Relaxed structures: AuSn4 with Co on 2 of 4 Au sites and In on 5 of 16 Sn sites

The cell and atoms relaxed within their starting symmetry. The learned potential PET-MAD chose the sites of any additives.

The crystal (Au2Co2In5Sn11), relaxed in r2SCAN:
20
Lattice="6.7193 -0.0308 -0.0705 3.1393 8.4974 0.0575 3.0913 -1.0624 8.3175" pbc="T T T"
Au 6.487 0.041 0.038
Co 8.162 4.268 -0.033
Sn 7.925 6.565 1.232
Sn 3.524 3.591 1.487
Sn 5.162 7.708 1.715
In 7.297 3.765 2.508
Sn 6.382 0.937 2.777
In 3.548 1.091 3.488
In 5.276 5.404 3.791
Sn 9.078 6.536 3.999
Co 8.131 -0.515 4.161
Au 9.645 3.771 4.204
Sn 7.921 1.84 5.344
Sn 6.691 7.316 5.691
Sn 5.158 2.929 5.831
Sn 10.433 7.484 6.686
Sn 9.511 4.662 6.926
In 6.682 4.817 7.674
In 5.217 0.607 7.914
Sn 9.046 1.769 8.166
